Relaxed surfaces of Ag12Te (P4/nmm)

Miller indices refer to the conventional cell with roughly a = 4.2 Å, c = 27.6 Å. A slab's termination, or an adsorbate's site, needn't be the most stable one. Unless it was free, the lattice is the bulk crystal's, which may come from another functional.

A (001) slab (48 Ag and 4 Te atoms), relaxed in r2SCAN+rVV10 with the first 36 atoms held:
52
Lattice="5.8403 0 0 0 5.8403 0 0 0 42.5547" pbc="T T F"
Ag 0 0 13.31
Ag 2.92 0 13.31
Ag 0 2.92 13.31
Ag 2.92 2.92 13.31
Ag 1.46 1.46 15.307
Ag 4.38 1.46 15.308
Ag 1.46 4.38 15.308
Ag 4.38 4.38 15.307
Ag 0 0 17.309
Ag 2.92 0 17.309
Ag 0 2.92 17.309
Ag 2.92 2.92 17.309
Ag 1.46 1.46 19.301
Ag 4.38 1.46 19.301
Ag 1.46 4.38 19.301
Ag 4.38 4.38 19.301
Ag 0 0 21.298
Ag 2.92 0 21.298
Ag 0 2.92 21.298
Ag 2.92 2.92 21.298
Ag 1.46 1.46 23.292
Ag 4.38 1.46 23.292
Ag 1.46 4.38 23.292
Ag 4.38 4.38 23.292
Ag 0 0 25.286
Ag 2.92 0 25.286
Ag 0 2.92 25.286
Ag 2.92 2.92 25.286
Ag 1.46 1.46 27.283
Ag 4.38 1.46 27.283
Ag 1.46 4.38 27.283
Ag 4.38 4.38 27.283
Ag 0 0 29.276
Ag 2.92 0 29.276
Ag 0 2.92 29.276
Ag 2.92 2.92 29.276
Te 4.38 4.38 7.399
Ag 0.025 0.025 9.21
Ag 2.895 0.025 9.21
Ag 0.025 2.895 9.21
Ag 2.895 2.895 9.21
Te 4.38 1.46 11.288
Te 1.46 4.38 11.288
Ag 1.46 1.46 31.259
Ag 4.38 1.46 31.265
Ag 1.46 4.38 31.265
Ag 4.38 4.38 31.313
Ag 2.959 2.959 33.287
Ag 5.802 2.959 33.287
Ag 2.959 5.802 33.287
Ag 5.802 5.802 33.287
Te 1.46 1.46 35.068

A (116) slab (120 Ag and 10 Te atoms), relaxed in r2SCAN+rVV10 with the first 46 atoms held:
130
Lattice="5.8403 0 0 0 33.1612 0 0 0 26.7963" pbc="T T F"
Ag 1.46 19.744 11.29
Ag 4.38 19.744 11.29
Ag 0 17.281 11.476
Ag 2.92 17.281 11.476
Ag 1.46 14.811 11.659
Ag 4.38 14.81 11.658
Ag 0 12.343 11.843
Ag 2.92 12.343 11.843
Te 4.38 9.805 11.983
Ag 0 7.323 12.159
Ag 2.92 7.323 12.159
Te 4.38 4.841 12.334
Ag 0 2.304 12.474
Ag 2.92 2.304 12.474
Ag 1.46 32.997 12.658
Ag 4.38 32.998 12.659
Ag 0 30.527 12.841
Ag 2.92 30.527 12.841
Ag 1.46 28.064 13.027
Ag 4.38 28.064 13.027
Ag 0 25.597 13.212
Ag 2.92 25.597 13.212
Ag 1.46 23.132 13.398
Ag 4.38 23.133 13.398
Ag 0 20.668 13.584
Ag 2.92 20.668 13.584
Ag 1.46 18.202 13.769
Ag 4.38 18.202 13.769
Ag 0 15.738 13.956
Ag 2.92 15.738 13.956
Ag 1.46 13.267 14.138
Ag 4.38 13.269 14.139
Ag 0 10.8 14.322
Ag 2.92 10.8 14.322
Te 1.46 8.263 14.463
Ag 0 5.781 14.638
Ag 2.92 5.781 14.638
Te 1.46 3.299 14.813
Ag 0 0.761 14.953
Ag 2.92 0.761 14.953
Ag 1.46 31.455 15.138
Ag 4.38 31.454 15.137
Ag 0 28.984 15.32
Ag 2.92 28.984 15.32
Ag 1.46 26.521 15.507
Ag 4.38 26.521 15.507
Te 4.366 7.644 7.108
Ag 0.001 5.243 7.503
Ag 2.902 5.238 7.518
Ag 1.455 2.831 7.745
Ag 4.376 2.805 7.764
Ag 0 0.356 7.926
Ag 2.914 0.355 7.926
Ag 1.458 31.066 8.101
Ag 4.378 31.066 8.112
Ag 0 28.612 8.29
Ag 2.918 28.612 8.29
Ag 1.459 26.166 8.475
Ag 4.379 26.167 8.479
Ag 0 23.719 8.655
Ag 2.92 23.719 8.655
Ag 1.46 21.274 8.833
Ag 4.38 21.275 8.83
Ag 2.924 18.83 9.006
Ag 5.836 18.83 9.006
Ag 0.025 9.181 9.073
Ag 1.46 16.404 9.193
Ag 4.379 16.387 9.198
Ag 3.051 9.185 9.34
Te 1.454 11.623 9.31
Ag 2.961 13.979 9.348
Ag 5.796 13.979 9.349
Ag 4.379 6.459 9.759
Te 1.455 6.81 9.832
Ag 0.033 3.846 10.001
Ag 2.883 3.842 10.006
Ag 4.378 1.343 10.211
Ag 1.458 1.357 10.205
Ag 0.002 32.032 10.385
Ag 2.916 32.033 10.385
Ag 1.459 29.574 10.568
Ag 4.38 29.576 10.571
Ag 0.001 27.113 10.757
Ag 2.918 27.114 10.757
Ag 1.46 24.651 10.939
Ag 4.38 24.654 10.941
Ag 0 22.196 11.121
Ag 2.92 22.196 11.122
Ag 0 24.07 15.675
Ag 2.92 24.069 15.675
Ag 1.46 21.611 15.856
Ag 4.38 21.614 15.858
Ag 2.922 19.152 16.039
Ag 5.839 19.152 16.039
Ag 1.461 16.689 16.225
Ag 4.381 16.691 16.229
Ag 2.924 14.232 16.411
Ag 5.838 14.233 16.412
Ag 4.382 11.747 16.592
Ag 1.462 11.761 16.585
Ag 2.957 9.262 16.79
Ag 5.807 9.258 16.795
Te 4.385 6.294 16.964
Ag 1.461 6.645 17.038
Ag 0.044 32.286 17.448
Ag 2.88 32.286 17.448
Te 4.386 1.481 17.486
Ag 2.789 3.919 17.456
Ag 1.461 29.878 17.599
Ag 4.381 29.861 17.603
Ag 5.815 3.923 17.723
Ag 0.004 27.435 17.79
Ag 2.917 27.435 17.79
Ag 1.46 24.991 17.966
Ag 4.381 24.991 17.964
Ag 0 22.546 18.141
Ag 2.921 22.546 18.141
Ag 1.461 20.098 18.317
Ag 4.381 20.099 18.321
Ag 0 17.653 18.507
Ag 2.923 17.653 18.506
Ag 1.462 15.199 18.684
Ag 4.382 15.199 18.695
Ag 0 12.748 18.87
Ag 2.926 12.749 18.871
Ag 1.465 10.299 19.032
Ag 4.386 10.273 19.051
Ag 2.938 7.866 19.278
Ag 5.839 7.861 19.293
Te 1.475 5.46 19.688

A (101) slab (72 Ag and 6 Te atoms), relaxed in r2SCAN+rVV10 with the first 30 atoms held:
78
Lattice="4.1297 0 0 0 28.4559 0 0 0 27.5122" pbc="T T F"
Ag 2.065 5.021 11.56
Ag 2.065 19.356 11.576
Ag 0 7.002 11.851
Ag 0 21.337 11.866
Ag 2.065 8.977 12.14
Ag 2.065 23.309 12.155
Ag 0 25.284 12.445
Ag 2.065 13.029 12.735
Ag 2.065 27.257 12.735
Ag 0 0.775 13.024
Te 0 15.023 13.027
Ag 2.065 2.75 13.314
Ag 2.065 17.081 13.329
Ag 0 4.721 13.603
Ag 0 19.058 13.619
Ag 2.065 6.7 13.893
Ag 2.065 21.037 13.909
Ag 0 8.678 14.183
Ag 0 23.009 14.198
Te 2.065 10.736 14.485
Ag 2.065 24.984 14.488
Ag 0 12.73 14.778
Ag 0 26.958 14.778
Ag 2.065 0.475 15.067
Ag 0 2.45 15.357
Ag 0 16.782 15.372
Ag 2.065 4.422 15.646
Ag 2.065 18.757 15.662
Ag 0 6.403 15.937
Ag 0 20.738 15.952
Ag 0 18.197 7.287
Ag 2.065 20.08 7.549
Ag 0 21.996 7.819
Ag 2.065 23.935 8.116
Ag 0 25.905 8.411
Te 0 15.629 8.665
Ag 2.065 27.866 8.704
Ag 0 1.383 8.995
Ag 2.065 17.695 9.185
Ag 2.065 3.352 9.274
Ag 0 5.334 9.564
Ag 0 19.726 9.566
Ag 2.065 7.288 9.876
Ag 2.065 21.678 9.853
Ag 0 23.628 10.121
Ag 0 9.31 10.24
Te 2.065 11.335 10.17
Ag 2.065 25.595 10.416
Ag 0 13.231 10.546
Ag 2.065 15.295 10.738
Ag 0 27.565 10.704
Ag 2.065 1.079 10.996
Ag 0 17.403 11.2
Ag 0 3.06 11.275
Ag 2.065 22.699 16.237
Ag 2.065 8.356 16.312
Ag 0 24.68 16.517
Ag 0 10.464 16.775
Ag 2.065 26.65 16.809
Ag 2.065 12.528 16.966
Ag 0 0.164 17.096
Te 0 14.424 17.342
Ag 2.065 16.449 17.272
Ag 2.065 2.131 17.391
Ag 0 18.471 17.637
Ag 0 4.081 17.659
Ag 2.065 6.033 17.946
Ag 2.065 20.425 17.948
Ag 0 22.407 18.238
Ag 0 8.064 18.327
Ag 2.065 24.376 18.517
Te 2.065 10.13 18.848
Ag 0 26.349 18.808
Ag 2.065 28.31 19.101
Ag 0 1.824 19.396
Ag 2.065 3.763 19.693
Ag 0 5.679 19.963
Ag 2.065 7.562 20.226

A (117) slab (120 Ag and 10 Te atoms), relaxed in r2SCAN+rVV10 with the first 26 atoms held:
130
Lattice="5.8403 0 0 2.9201 34.7925 0 0 0 23.938" pbc="T T F"
Ag 1.46 2.171 11.933
Ag 4.38 2.173 11.935
Ag 2.92 4.646 11.926
Ag 5.84 4.646 11.926
Ag 2.92 34.488 11.94
Ag 5.84 34.488 11.94
Te 4.38 7.188 11.967
Ag 2.92 9.676 11.969
Ag 5.84 9.676 11.969
Te 4.38 12.164 11.971
Ag 2.92 14.706 12.012
Ag 5.84 14.706 12.012
Ag 1.46 17.181 12.005
Ag 4.38 17.179 12.003
Ag 2.92 19.657 11.998
Ag 5.84 19.657 11.998
Ag 4.38 22.127 11.987
Ag 7.3 22.127 11.988
Ag 2.92 24.601 11.979
Ag 5.84 24.601 11.979
Ag 4.38 27.072 11.969
Ag 7.3 27.073 11.969
Ag 2.92 29.544 11.959
Ag 5.84 29.544 11.959
Ag 4.38 32.017 11.951
Ag 7.3 32.017 11.951
Te 4.378 10.983 6.907
Te 4.381 15.925 6.926
Ag 1.46 0.619 7.256
Ag 4.38 0.624 7.262
Ag 2.918 3.105 7.258
Ag 5.842 3.105 7.258
Ag 1.46 5.616 7.298
Ag 4.379 5.605 7.282
Ag 2.877 18.236 7.299
Ag 5.883 18.237 7.299
Ag 7.3 20.641 7.333
Ag 4.38 20.657 7.321
Ag 2.916 23.089 7.303
Ag 5.844 23.089 7.303
Ag 4.38 25.539 7.293
Ag 7.3 25.541 7.292
Ag 2.921 28 7.285
Ag 5.839 28 7.285
Ag 4.38 30.468 7.277
Ag 7.3 30.465 7.28
Ag 2.919 32.933 7.266
Ag 5.841 32.933 7.265
Ag 3.008 8.105 7.352
Ag 5.752 8.105 7.351
Ag 2.971 13.376 7.361
Ag 5.786 13.376 7.362
Ag 2.983 11.345 9.421
Ag 5.777 11.345 9.419
Ag 2.919 1.393 9.598
Ag 5.841 1.393 9.597
Ag 1.46 3.884 9.595
Ag 4.38 3.875 9.592
Ag 2.905 6.378 9.63
Ag 5.855 6.377 9.63
Te 1.459 8.988 9.592
Te 1.459 13.911 9.634
Ag 2.961 16.359 9.565
Ag 5.8 16.359 9.564
Ag 4.38 23.83 9.644
Ag 7.3 23.815 9.644
Ag 2.917 26.294 9.634
Ag 5.843 26.294 9.634
Ag 4.38 28.764 9.625
Ag 7.3 28.771 9.625
Ag 2.922 31.242 9.617
Ag 5.838 31.242 9.617
Ag 4.38 33.718 9.602
Ag 7.3 33.718 9.605
Ag 7.3 18.848 9.672
Ag 4.38 18.855 9.683
Ag 2.927 21.347 9.663
Ag 5.833 21.347 9.663
Ag 1.46 0.504 14.266
Ag 4.38 0.497 14.255
Te 1.461 5.441 14.304
Te 1.461 10.364 14.346
Ag 2.906 12.975 14.308
Ag 5.855 12.974 14.308
Ag 1.46 15.468 14.343
Ag 4.381 15.477 14.346
Ag 2.919 17.959 14.341
Ag 5.842 17.959 14.341
Ag 4.38 20.427 14.333
Ag 7.301 20.427 14.336
Ag 2.919 22.902 14.321
Ag 5.842 22.902 14.321
Ag 4.38 25.373 14.313
Ag 7.301 25.381 14.313
Ag 2.923 27.85 14.304
Ag 5.837 27.85 14.304
Ag 4.38 30.33 14.294
Ag 7.301 30.315 14.294
Ag 2.913 32.798 14.275
Ag 5.847 32.797 14.275
Ag 2.96 2.993 14.374
Ag 5.8 2.993 14.374
Ag 2.984 8.007 14.519
Ag 5.777 8.007 14.517
Ag 2.878 1.115 16.639
Ag 5.883 1.116 16.639
Ag 2.975 5.976 16.576
Ag 5.79 5.976 16.577
Ag 3.009 11.247 16.587
Ag 5.752 11.247 16.586
Ag 1.46 13.736 16.64
Ag 4.38 28.603 16.646
Ag 7.301 28.605 16.645
Ag 2.924 31.056 16.635
Ag 5.836 31.056 16.635
Ag 4.38 33.503 16.605
Ag 7.301 33.488 16.617
Ag 4.381 13.747 16.656
Ag 2.919 16.247 16.68
Ag 5.842 16.247 16.68
Ag 4.38 18.728 16.676
Ag 7.3 18.733 16.682
Ag 2.921 21.211 16.672
Ag 5.84 21.211 16.673
Ag 4.38 23.679 16.658
Ag 7.3 23.677 16.661
Ag 2.919 26.144 16.653
Ag 5.842 26.144 16.653
Te 4.38 3.427 17.013
Te 4.382 8.369 17.031

A (103) slab (72 Ag and 6 Te atoms), relaxed in r2SCAN+rVV10 with the first 30 atoms held:
78
Lattice="4.1297 0 0 0 30.7599 0 0 0 25.5024" pbc="T T F"
Ag 2.065 5.644 10.698
Ag 2.065 21.125 10.743
Ag 0 1.158 10.98
Ag 0 16.633 11.022
Ag 2.065 12.053 11.263
Ag 2.065 27.433 11.262
Ag 0 7.473 11.503
Ag 0 22.949 11.545
Ag 2.065 2.982 11.783
Ag 2.065 18.461 11.826
Te 0 13.897 12.074
Ag 0 29.259 12.066
Te 2.065 9.378 12.341
Ag 2.065 24.776 12.349
Ag 0 4.814 12.589
Ag 0 20.293 12.633
Ag 2.065 0.326 12.87
Ag 2.065 15.802 12.912
Ag 0 11.222 13.153
Ag 0 26.602 13.153
Ag 2.065 6.642 13.393
Ag 2.065 22.117 13.435
Ag 0 2.15 13.673
Ag 0 17.631 13.717
Ag 2.065 28.427 13.956
Ag 0 23.945 14.239
Ag 2.065 3.981 14.478
Ag 2.065 19.462 14.523
Ag 0 14.97 14.802
Ag 0 30.254 14.76
Ag 0 2.822 7.352
Ag 0 18.429 7.387
Ag 2.065 29.078 7.63
Ag 0 24.599 7.926
Te 0 15.59 8.033
Ag 2.065 4.608 8.075
Ag 2.065 20.156 8.113
Ag 0 0.115 8.288
Te 2.065 11.029 8.358
Ag 2.065 26.404 8.58
Ag 0 6.376 8.84
Ag 0 21.92 8.828
Ag 2.065 1.909 9.036
Ag 0 12.837 9.13
Ag 2.065 17.445 9.113
Ag 2.065 8.175 9.336
Ag 0 28.21 9.332
Ag 2.065 23.721 9.614
Ag 0 3.767 9.939
Ag 2.065 14.743 9.945
Ag 0 10.006 10.045
Ag 0 19.308 9.992
Ag 2.065 30.078 10.21
Ag 0 25.606 10.493
Ag 0 8.535 14.496
Ag 2.065 25.77 15.01
Ag 2.065 10.502 15.158
Ag 0 5.815 15.298
Ag 0 21.305 15.288
Ag 2.065 1.305 15.52
Ag 2.065 16.824 15.553
Ag 0 27.652 15.879
Te 0 12.177 16.112
Ag 2.065 23.178 16.172
Ag 0 3.161 16.381
Te 2.065 7.66 16.37
Ag 2.065 14.156 16.511
Ag 0 18.725 16.454
Ag 2.065 29.463 16.671
Ag 0 24.983 16.926
Ag 2.065 4.929 17.133
Ag 2.065 20.516 17.21
Ag 0 0.486 17.398
Ag 0 16.025 17.384
Ag 2.065 26.778 17.574
Ag 0 22.311 17.874
Ag 2.065 2.288 18.095
Ag 2.065 17.808 18.115

A (100) slab (120 Ag and 10 Te atoms), relaxed in r2SCAN+rVV10:
130
Lattice="4.1297 0 0 0 28.1547 0 0 0 32.9836" pbc="T T F"
Te 2.065 11.81 6.805
Ag 0 18.594 7.096
Ag 0 9.814 7.153
Ag 2.065 7.867 7.297
Ag 2.065 20.432 7.267
Ag 0 22.32 7.345
Ag 2.065 0.059 7.418
Ag 0 2.031 7.412
Ag 2.065 3.995 7.396
Ag 0 5.963 7.352
Ag 2.065 24.272 7.38
Ag 0 26.247 7.407
Ag 2.065 14.117 8.543
Te 0 16.104 8.508
Ag 0 12.102 8.923
Ag 2.065 18.154 9.11
Ag 2.065 9.986 9.181
Ag 0 7.997 9.332
Ag 0 20.225 9.311
Ag 2.065 2.037 9.448
Ag 0 4.028 9.423
Ag 2.065 6.003 9.404
Ag 2.065 22.248 9.392
Ag 0 24.226 9.41
Ag 2.065 26.217 9.438
Ag 0 0.053 9.45
Ag 0 14.39 10.78
Ag 0 18.012 11.083
Te 2.065 12.256 11.185
Ag 0 10.09 11.29
Ag 2.065 20.082 11.292
Ag 0 6.064 11.448
Ag 2.065 8.089 11.374
Ag 0 22.144 11.401
Ag 2.065 0.042 11.5
Ag 0 2.058 11.497
Ag 2.065 4.064 11.485
Ag 2.065 24.173 11.465
Ag 0 26.179 11.483
Te 0 16.023 13.16
Ag 2.065 10.137 13.349
Ag 2.065 14.072 13.305
Ag 2.065 18.055 13.265
Ag 0 20.014 13.318
Ag 0 8.145 13.424
Ag 2.065 22.049 13.407
Ag 0 0.031 13.509
Ag 2.065 2.072 13.522
Ag 0 4.105 13.516
Ag 2.065 6.126 13.482
Ag 0 24.096 13.466
Ag 2.065 26.144 13.503
Ag 0 14.155 15.385
Ag 0 18.006 15.375
Ag 2.065 19.996 15.398
Ag 0 22.006 15.426
Ag 2.065 0.013 15.505
Ag 0 2.066 15.514
Ag 2.065 4.124 15.527
Ag 0 6.159 15.519
Ag 2.065 8.158 15.506
Ag 0 10.113 15.487
Te 2.065 12.143 15.457
Ag 2.065 24.045 15.465
Ag 0 26.105 15.483
Ag 2.065 2.049 17.5
Ag 0 4.11 17.519
Te 0 16.012 17.527
Ag 2.065 18.042 17.496
Ag 0 19.996 17.477
Ag 2.065 21.996 17.465
Ag 0 24.03 17.456
Ag 2.065 26.088 17.47
Ag 0 28.142 17.478
Ag 2.065 6.148 17.558
Ag 0 8.159 17.586
Ag 2.065 10.149 17.608
Ag 2.065 14 17.599
Ag 0 2.01 19.48
Ag 2.065 4.058 19.517
Ag 0 22.028 19.501
Ag 2.065 24.049 19.468
Ag 0 26.082 19.462
Ag 2.065 28.123 19.474
Ag 0 6.105 19.576
Ag 0 18.018 19.635
Ag 2.065 20.009 19.559
Ag 2.065 8.14 19.665
Ag 0 10.1 19.719
Ag 0 14.083 19.679
Te 2.065 12.131 19.823
Ag 2.065 1.976 21.501
Ag 0 3.982 21.519
Ag 2.065 22.09 21.536
Ag 0 24.09 21.499
Ag 2.065 26.097 21.487
Ag 0 28.113 21.484
Ag 2.065 6.011 21.582
Ag 0 20.066 21.609
Ag 0 8.073 21.692
Ag 2.065 18.065 21.694
Te 0 15.899 21.798
Ag 2.065 10.143 21.9
Ag 2.065 13.765 22.204
Ag 0 1.937 23.545
Ag 0 26.118 23.536
Ag 2.065 28.102 23.533
Ag 2.065 3.929 23.573
Ag 0 5.907 23.591
Ag 0 22.152 23.58
Ag 2.065 24.127 23.561
Ag 2.065 7.929 23.672
Ag 2.065 20.158 23.652
Ag 0 18.169 23.803
Ag 0 10.001 23.874
Ag 2.065 16.053 24.06
Ag 0 14.038 24.441
Te 2.065 12.051 24.476
Ag 2.065 1.907 25.576
Ag 0 3.883 25.604
Ag 2.065 5.835 25.639
Ag 2.065 22.191 25.632
Ag 0 24.159 25.587
Ag 2.065 26.123 25.572
Ag 0 28.096 25.566
Ag 0 7.723 25.716
Ag 0 20.287 25.686
Ag 2.065 18.341 25.83
Ag 2.065 9.56 25.888
Te 0 16.345 26.179

A (116) slab (120 Ag and 10 Te atoms), relaxed in r2SCAN+rVV10 with the first 49 atoms held:
130
Lattice="5.8403 0 0 0 33.1612 0 0 0 26.6106" pbc="T T F"
Te 4.38 11.013 11.094
Ag 0 8.475 11.235
Ag 2.92 8.475 11.235
Ag 1.46 6.007 11.418
Ag 4.38 6.008 11.419
Ag 0 3.537 11.601
Ag 2.92 3.537 11.601
Ag 1.46 1.074 11.788
Ag 4.38 1.074 11.788
Ag 0 31.769 11.973
Ag 2.92 31.769 11.973
Ag 1.46 29.304 12.159
Ag 4.38 29.304 12.159
Ag 0 26.839 12.345
Ag 2.92 26.839 12.345
Ag 1.46 24.373 12.529
Ag 4.38 24.373 12.53
Ag 0 21.91 12.716
Ag 2.92 21.91 12.716
Ag 1.46 19.438 12.898
Ag 4.38 19.44 12.899
Ag 0 16.972 13.083
Ag 2.92 16.972 13.083
Te 1.46 14.434 13.223
Ag 0 11.952 13.398
Ag 2.92 11.952 13.398
Te 1.46 9.47 13.573
Ag 0 6.932 13.714
Ag 2.92 6.932 13.714
Ag 1.46 4.466 13.899
Ag 4.38 4.464 13.898
Ag 0 1.994 14.08
Ag 2.92 1.994 14.08
Ag 1.46 32.692 14.267
Ag 4.38 32.692 14.267
Ag 0 30.226 14.452
Ag 2.92 30.226 14.452
Ag 1.46 27.761 14.638
Ag 4.38 27.761 14.638
Ag 0 25.296 14.824
Ag 2.92 25.296 14.824
Ag 1.46 22.83 15.009
Ag 4.38 22.83 15.009
Ag 0 20.367 15.195
Ag 2.92 20.367 15.195
Ag 1.46 17.897 15.378
Ag 4.38 17.896 15.377
Ag 0 15.429 15.562
Ag 2.92 15.429 15.562
Ag 1.46 32.276 7.337
Ag 4.38 32.28 7.336
Ag 0 29.843 7.441
Ag 2.92 29.843 7.441
Ag 1.46 27.401 7.616
Ag 4.38 27.402 7.617
Ag 2.924 24.962 7.795
Ag 5.837 24.962 7.795
Te 1.46 17.797 7.951
Ag 1.46 22.54 7.989
Ag 4.38 22.528 8.002
Ag 2.965 20.125 8.14
Ag 5.796 20.125 8.14
Te 1.46 12.847 8.255
Ag 0.054 15.27 8.563
Ag 2.866 15.27 8.563
Ag 0.082 10.084 8.858
Ag 2.838 10.084 8.858
Ag 1.46 7.58 8.951
Ag 4.38 7.595 8.964
Ag 2.924 5.103 9.136
Ag 5.836 5.103 9.136
Ag 4.38 2.647 9.291
Ag 1.46 2.656 9.294
Ag 0.001 0.215 9.48
Ag 2.919 0.215 9.48
Ag 1.46 30.844 9.733
Ag 4.38 30.85 9.728
Ag 2.924 28.361 9.889
Ag 5.836 28.361 9.889
Ag 1.46 25.896 10.075
Ag 4.38 25.876 10.077
Ag 0.008 23.414 10.271
Ag 2.912 23.414 10.271
Ag 0.035 18.42 10.535
Ag 2.886 18.42 10.535
Ag 1.46 20.923 10.468
Ag 4.38 20.923 10.46
Ag 0.061 13.371 10.748
Ag 2.859 13.371 10.748
Te 4.38 15.955 10.781
Te 4.38 12.844 15.71
Te 4.38 7.924 16.023
Ag 0.064 10.501 16.051
Ag 2.856 10.501 16.051
Ag 1.46 2.973 16.332
Ag 4.38 2.974 16.339
Ag 0.039 5.474 16.264
Ag 2.882 5.474 16.264
Ag 0.008 0.482 16.524
Ag 2.912 0.482 16.524
Ag 1.46 31.153 16.721
Ag 4.38 31.175 16.721
Ag 2.924 28.681 16.884
Ag 5.837 28.681 16.884
Ag 4.38 26.149 17.127
Ag 1.46 26.154 17.124
Ag 0.003 23.725 17.316
Ag 2.917 23.725 17.316
Ag 1.46 21.268 17.477
Ag 4.38 21.277 17.479
Ag 2.923 18.809 17.658
Ag 5.837 18.809 17.658
Ag 1.46 16.327 17.846
Ag 4.38 16.313 17.829
Ag 0.082 13.822 17.928
Ag 2.838 13.822 17.928
Ag 0.052 8.618 18.244
Ag 2.868 8.618 18.244
Te 1.46 11.036 18.544
Ag 2.968 3.775 18.662
Ag 5.793 3.775 18.662
Ag 1.46 1.363 18.808
Ag 4.38 1.372 18.793
Te 1.46 6.096 18.861
Ag 2.923 32.101 18.993
Ag 5.837 32.101 18.993
Ag 1.46 29.663 19.174
Ag 4.38 29.661 19.174
Ag 0.003 27.23 19.276
Ag 2.918 27.23 19.276

A (113) slab (96 Ag and 8 Te atoms), relaxed in r2SCAN+rVV10 with the first 38 atoms held:
104
Lattice="5.8403 0 0 2.9201 29.4861 0 0 0 25.1982" pbc="T T F"
Ag 1.46 6.324 10.789
Ag 4.38 6.322 10.789
Ag 2.92 21.17 10.821
Ag 5.84 21.17 10.821
Ag 2.92 12.574 11.205
Ag 5.84 12.574 11.205
Ag 4.38 27.317 11.205
Ag 7.3 27.317 11.205
Ag 2.92 3.978 11.589
Ag 5.84 3.978 11.589
Ag 4.38 18.826 11.621
Ag 7.3 18.825 11.621
Te 4.38 10.217 12.001
Ag 2.92 24.979 12.007
Ag 5.84 24.979 12.007
Ag 1.46 1.642 12.391
Ag 4.38 1.641 12.391
Ag 2.92 16.484 12.422
Ag 5.84 16.484 12.422
Ag 2.92 7.796 12.777
Ag 5.84 7.796 12.777
Ag 4.38 22.639 12.808
Ag 7.3 22.639 12.808
Te 1.46 14.064 13.198
Ag 2.92 28.788 13.192
Ag 5.84 28.788 13.192
Ag 1.46 5.454 13.577
Ag 4.38 5.456 13.577
Ag 2.92 20.302 13.61
Ag 5.84 20.302 13.61
Ag 2.92 11.707 13.993
Ag 5.84 11.707 13.993
Ag 4.38 26.45 13.993
Ag 7.3 26.449 13.993
Ag 2.92 3.111 14.377
Ag 5.84 3.111 14.377
Ag 4.38 17.957 14.409
Ag 7.3 17.959 14.41
Te 7.3 17.162 7.163
Ag 4.38 24.342 7.37
Ag 7.3 24.35 7.367
Ag 2.92 1.035 7.761
Ag 5.84 1.035 7.761
Ag 2.958 9.994 7.794
Ag 5.802 9.994 7.794
Ag 1.46 7.422 8.136
Ag 4.38 7.507 8.111
Ag 2.916 22.025 8.063
Ag 5.844 22.025 8.063
Ag 2.833 14.905 8.179
Ag 5.928 14.905 8.179
Ag 4.38 28.183 8.411
Ag 7.3 28.185 8.43
Te 1.46 12.303 8.61
Ag 2.928 4.997 8.746
Ag 5.832 4.997 8.746
Ag 7.3 19.691 8.779
Ag 4.38 19.736 8.851
Ag 2.923 25.895 9.202
Ag 5.837 25.895 9.202
Ag 1.46 2.659 9.537
Ag 4.38 2.642 9.557
Ag 2.92 17.4 9.62
Ag 5.84 17.4 9.62
Ag 4.38 23.528 10.059
Ag 7.3 23.522 10.057
Ag 2.855 8.734 10.172
Ag 5.905 8.734 10.172
Ag 2.914 0.209 10.428
Ag 5.846 0.209 10.428
Te 4.38 14.926 10.468
Te 1.46 9.354 14.731
Ag 2.926 24.071 14.771
Ag 5.834 24.071 14.771
Ag 2.985 15.547 15.026
Ag 5.775 15.547 15.026
Ag 1.46 0.753 15.14
Ag 4.38 0.759 15.141
Ag 2.92 6.881 15.578
Ag 5.841 6.881 15.578
Ag 7.3 21.638 15.642
Ag 4.38 21.621 15.661
Ag 2.923 27.872 15.996
Ag 5.837 27.872 15.996
Ag 1.46 4.545 16.347
Ag 4.38 4.59 16.42
Ag 2.912 19.284 16.452
Ag 5.848 19.284 16.452
Te 4.38 11.977 16.589
Ag 4.38 25.584 16.787
Ag 7.3 25.582 16.768
Ag 3.008 9.376 17.019
Ag 5.753 9.376 17.019
Ag 2.924 2.256 17.135
Ag 5.837 2.256 17.135
Ag 7.3 16.773 17.087
Ag 4.38 16.859 17.062
Ag 2.882 14.286 17.404
Ag 5.878 14.286 17.404
Ag 2.92 23.246 17.437
Ag 5.84 23.246 17.437
Ag 4.38 29.425 17.829
Ag 7.3 29.417 17.832
Te 4.38 7.118 18.035
